Relaxed structures: Fm-3m Cu(100) on Pnma YAlO3(100)

6 cells of Cu(100) on 1 of YAlO3(100), with [011] along [001]; the film is strained by +2.4% and −2.8% in the plane and +0.3% along its normal. The learned potential PET-MAD placed the film on the substrate, for up to three pairs of terminations. DFT then relaxed up to 6 Å on each side of the interface, with the rest of the substrate held and the rest of the film rigid, and the same atoms of each slab alone.

The strained slab of Fm-3m Cu(100) alone (Cu42), relaxed in r2SCAN+rVV10:
42
Lattice="5.168 0 0 0 7.3587 0 0 0 24" pbc="T T F"
Cu 1.488 0.599 6.71
Cu 4.072 0.599 6.71
Cu 1.492 3.051 6.71
Cu 4.076 3.052 6.71
Cu 1.499 5.505 6.71
Cu 4.083 5.505 6.71
Cu 0.198 1.825 8.434
Cu 2.783 1.825 8.434
Cu 0.204 4.278 8.434
Cu 2.787 4.278 8.434
Cu 0.202 6.731 8.434
Cu 2.786 6.731 8.434
Cu 1.492 0.599 10.22
Cu 4.076 0.599 10.22
Cu 1.493 3.052 10.22
Cu 4.077 3.052 10.22
Cu 1.494 5.505 10.22
Cu 4.078 5.505 10.22
Cu 0.201 1.825 12.001
Cu 2.785 1.825 12.001
Cu 0.201 4.278 12.001
Cu 2.785 4.278 12.001
Cu 0.201 6.731 12.001
Cu 2.785 6.731 12.001
Cu 1.493 0.599 13.76
Cu 4.077 0.599 13.76
Cu 1.493 3.052 13.76
Cu 4.077 3.052 13.76
Cu 1.493 5.505 13.76
Cu 4.077 5.505 13.76
Cu 0.201 1.824 15.543
Cu 2.785 1.824 15.543
Cu 0.201 4.277 15.543
Cu 2.785 4.277 15.543
Cu 0.201 6.73 15.543
Cu 2.785 6.73 15.543
Cu 1.493 0.598 17.267
Cu 4.077 0.598 17.267
Cu 1.493 3.05 17.267
Cu 4.077 3.05 17.267
Cu 1.493 5.503 17.267
Cu 4.077 5.503 17.267
